Relaxed structures: Im-3m Ta(110) on Fm-3m CdF2(110)

8 cells of Ta(110) on 3 of CdF2(110), with [001] along [1-1-2]; the film is strained by +0.0% and +0.0% in the plane and +0.1% along its normal. The learned potential PET-MAD placed the film on the substrate, for up to three pairs of terminations. DFT then relaxed up to 6 Å on each side of the interface, with the rest of the substrate held and the rest of the film rigid, and the same atoms of each slab alone.

The interface (Cd30F60Ta40), relaxed in r2SCAN+rVV10:
130
Lattice="3.8031 5.3784 0 -7.6063 5.3784 0 0 0 43.2" pbc="T T F"
F 0.003 1.417 7.282
F -3.805 3.964 7.276
F -0.002 3.964 7.276
F -3.8 6.795 7.282
F 0.003 6.795 7.282
F -3.805 9.342 7.276
Cd -1.9 2.69 7.473
Cd 1.903 2.69 7.473
Cd -1.9 8.069 7.473
Cd -3.804 5.378 9.123
Cd -0.001 5.378 9.123
Cd 3.802 5.378 9.123
F -5.707 4.059 9.259
F -1.903 4.059 9.259
F 1.9 4.059 9.259
F -5.705 6.697 9.255
F -1.901 6.697 9.255
F 1.902 6.697 9.255
F -0.001 1.342 11.104
Cd -1.903 2.689 11.139
Cd 1.901 2.689 11.139
F -3.805 4.034 11.104
F -0.002 4.034 11.104
F -3.804 6.721 11.104
F -0.001 6.721 11.104
Cd -1.903 8.067 11.139
F -3.805 9.412 11.104
Cd 0 0 13.005
F -1.902 1.345 13.005
F -5.705 4.034 13.005
F -1.902 4.034 13.005
F 1.902 4.034 13.005
Cd -3.803 5.378 13.005
Cd 0 5.378 13.005
F -5.705 6.723 13.005
F -1.902 6.723 13.005
F 0 1.345 14.906
Cd -1.902 2.689 14.906
Cd 1.902 2.689 14.906
F -3.803 4.034 14.906
F 0 4.034 14.906
F -3.803 6.723 14.906
F 0 6.723 14.906
Cd -1.902 8.068 14.906
F -3.803 9.412 14.906
Cd 0 0 16.808
F -1.902 1.345 16.808
F -5.705 4.034 16.808
F -1.902 4.034 16.808
F 1.902 4.034 16.808
Cd -3.803 5.378 16.808
Cd 0 5.378 16.808
F -5.705 6.723 16.808
F -1.902 6.723 16.808
F 0 1.345 18.709
Cd -1.902 2.689 18.709
Cd 1.902 2.689 18.709
F -3.803 4.034 18.709
F 0 4.034 18.709
F -3.803 6.723 18.709
F 0 6.723 18.709
Cd -1.902 8.068 18.709
F -3.803 9.412 18.709
Cd -0.006 0.017 20.587
F 1.901 4.055 20.614
Cd -3.792 5.349 20.572
Cd -0.003 5.378 20.587
F -5.702 6.714 20.586
F -1.874 6.711 20.617
F -1.926 9.415 20.637
F -1.883 4.013 20.698
F 1.885 6.73 20.691
F -3.784 6.73 22.43
Cd -5.677 8.075 22.426
F 0.084 1.366 22.544
Cd -1.927 8.079 22.479
Cd -1.887 2.66 22.589
F -3.858 4.036 22.585
F 0.068 4.036 22.608
F -0.058 6.751 22.592
F -3.85 9.416 22.605
Cd -6.968 5.369 24.303
Cd -0.064 5.42 24.344
Cd -4.136 5.525 24.307
F -1.611 1.285 24.584
F -2.019 3.876 24.557
F -2.752 7.546 24.702
F 2.365 4.008 25.164
F -0.42 8.205 25.222
F 0.427 2.533 25.348
Ta -1.133 1.498 26.62
Ta -2.034 4.276 26.621
Ta -3.024 6.869 26.665
Ta -4.91 4.201 26.773
Ta 0.781 4.152 26.763
Ta -5.853 6.761 26.775
Ta -0.189 6.84 26.799
Ta -3.973 9.584 26.849
Ta -2.988 2.848 28.985
Ta -0.169 2.84 29.02
Ta -3.945 5.513 29.031
Ta -1.104 5.507 29.04
Ta 1.756 5.542 29.007
Ta -4.899 8.197 29.037
Ta -2.042 8.201 29.013
Ta -6.787 5.532 29.055
Ta -1.091 1.488 31.325
Ta -4.894 4.177 31.325
Ta -2.042 4.177 31.325
Ta 0.81 4.177 31.325
Ta -5.845 6.866 31.325
Ta -2.993 6.866 31.325
Ta -0.14 6.866 31.325
Ta -3.944 9.555 31.325
Ta -2.992 2.832 33.69
Ta -0.14 2.832 33.69
Ta -6.796 5.521 33.69
Ta -3.943 5.521 33.69
Ta -1.091 5.521 33.69
Ta 1.762 5.521 33.69
Ta -4.894 8.21 33.69
Ta -2.042 8.21 33.69
Ta -1.091 1.485 35.896
Ta -4.894 4.174 35.896
Ta -2.041 4.174 35.896
Ta 0.811 4.174 35.896
Ta -5.845 6.864 35.896
Ta -2.992 6.864 35.896
Ta -0.14 6.864 35.896
Ta -3.943 9.553 35.896

The strained slab of Im-3m Ta(110) alone (Ta40), relaxed in r2SCAN+rVV10:
40
Lattice="3.8031 5.3784 0 -7.6063 5.3784 0 0 0 22.4" pbc="T T F"
Ta -1.086 1.484 6.653
Ta -4.889 4.173 6.653
Ta -2.037 4.173 6.653
Ta 0.816 4.174 6.653
Ta -5.84 6.863 6.653
Ta -2.987 6.862 6.653
Ta -0.135 6.863 6.653
Ta -3.938 9.552 6.653
Ta -2.987 2.828 8.884
Ta -0.135 2.828 8.884
Ta -6.79 5.518 8.884
Ta -3.938 5.518 8.884
Ta -1.085 5.518 8.884
Ta 1.767 5.518 8.884
Ta -4.889 8.207 8.884
Ta -2.036 8.207 8.884
Ta -1.085 1.484 11.201
Ta -4.889 4.173 11.201
Ta -2.036 4.173 11.201
Ta 0.816 4.173 11.201
Ta -5.839 6.862 11.201
Ta -2.987 6.862 11.201
Ta -0.135 6.862 11.201
Ta -3.938 9.551 11.201
Ta -2.987 2.828 13.566
Ta -0.134 2.828 13.566
Ta -6.79 5.517 13.566
Ta -3.938 5.517 13.566
Ta -1.085 5.517 13.566
Ta 1.767 5.517 13.566
Ta -4.888 8.206 13.566
Ta -2.036 8.206 13.566
Ta -1.085 1.481 15.772
Ta -4.888 4.17 15.772
Ta -2.036 4.17 15.772
Ta 0.817 4.17 15.772
Ta -5.839 6.86 15.772
Ta -2.986 6.86 15.772
Ta -0.134 6.86 15.772
Ta -3.937 9.549 15.772
